Relaxed structures from a DFT study of the aqueous oxidation of the Si-H bond of SiH(SiH3)2-H (a cluster model of silicon) by H2O2 with F⁻; 3 further explicit waters, its parts already together, multistep oxidation

They can include metastable forms and fragments. Learned potentials proposed many of the starting structures.

The reactants' complex (1 F, 16 H, 5 O and 3 Si atoms, charge -1, singlet), relaxed in B3LYP-D4 in a continuum of water:
25
pbc="F F F"
Si 2.908 0.47 -0.031
Si 0.907 1.695 -0.015
Si 0.191 2.129 -2.207
H 1.137 2.99 0.685
O -0.293 -3.054 1.51
O 0.757 -2.203 0.996
F -2.214 -1.424 1.796
O -2.476 -0.681 -0.659
O -1.698 0.602 3.349
O -0.198 -1.9 -1.506
H 2.755 -0.776 -0.825
H 3.982 1.29 -0.653
H 3.335 0.109 1.347
H -0.147 0.957 0.728
H -1.14 2.792 -2.222
H 0.093 0.86 -2.976
H 1.168 3.017 -2.893
H -1.057 -2.405 1.66
H 0.495 -2.094 0.04
H -2.407 -0.927 0.31
H -2.452 0.287 -0.678
H -1.886 -0.169 2.746
H -1.063 1.142 2.857
H 0.324 -1.312 -2.072
H -1.022 -1.391 -1.286

The products' complex (1 F, 16 H, 5 O and 3 Si atoms, charge -1, singlet), relaxed in B3LYP-D4 in a continuum of water:
25
pbc="F F F"
Si 2.52 -0.976 -1.994
Si 0.323 -0.129 -1.964
Si 0.321 2.049 -1.06
H -0.443 -1.483 -0.234
O -0.722 -1.135 -1.155
O -2.237 -0.809 2.165
F -0.082 -1.947 1.112
O -3.171 -0.073 -0.408
O 1.621 -0.261 2.118
O -0.568 1.307 2.973
H 3.381 -0.098 -2.832
H 3.086 -1.004 -0.618
H 2.571 -2.356 -2.548
H -0.18 -0.043 -3.363
H 1.091 2.112 0.209
H -1.068 2.509 -0.786
H 0.946 2.994 -2.026
H -3.074 0.886 -0.51
H -1.444 -1.297 1.823
H -2.686 -0.511 1.345
H -2.326 -0.445 -0.757
H 1.009 -0.929 1.699
H 2.11 0.129 1.378
H -1.248 0.637 2.732
H 0.269 0.871 2.7

An intermediate (1 F, 16 H, 5 O and 3 Si atoms, charge -1, singlet), relaxed in B3LYP-D4 in a continuum of water:
25
pbc="F F F"
Si 2.451 1.669 -0.741
Si 1.944 -0.18 0.609
Si 0.282 0.066 2.259
H 2.562 -1.5 0.26
O 0.949 -1.239 -1.893
O 0.45 -0.77 -0.61
F -1.16 2.997 0.158
O -1.412 1.022 -1.21
O -1.527 -2.514 -0.1
O -3.475 -0.622 -0.446
H 3.843 1.576 -1.278
H 2.417 2.908 0.089
H 1.557 1.905 -1.909
H 3.05 0.205 1.64
H 0.466 -0.975 3.313
H 0.484 1.381 2.933
H -1.145 0 1.841
H 1.542 -1.97 -1.635
H -1.269 2.153 -0.406
H -0.671 0.376 -1.013
H -2.232 0.52 -0.972
H -1.455 -2.825 0.815
H -0.75 -1.901 -0.229
H -2.85 -1.379 -0.304
H -4.053 -0.903 -1.171

An intermediate (1 F, 16 H, 5 O and 3 Si atoms, charge -1, singlet), relaxed in B3LYP-D4 in a continuum of water:
25
pbc="F F F"
Si -3.611 -0.648 0.589
Si -1.3 -0.737 1.408
Si -1.358 1.497 2.115
H -1.603 -1.846 2.357
O 2.469 0.248 0.777
O 1.94 1.545 0.439
F 0.519 -0.902 1.991
O 3.611 -0.99 -1.399
O 0.327 0.998 -1.63
O 1.982 -0.205 -3.439
H -4.036 -1.902 -0.126
H -3.908 0.44 -0.405
H -4.667 -0.465 1.642
H -0.783 -1.063 0.043
H -0.215 1.978 2.942
H -2.598 1.741 2.909
H -1.445 2.391 0.924
H 1.711 -0.2 1.261
H 1.359 1.354 -0.354
H 3.179 -0.585 -0.607
H 3.613 -1.943 -1.225
H 0.868 0.555 -2.333
H -0.235 0.291 -1.27
H 1.581 -0.983 -3.856
H 2.601 -0.568 -2.754
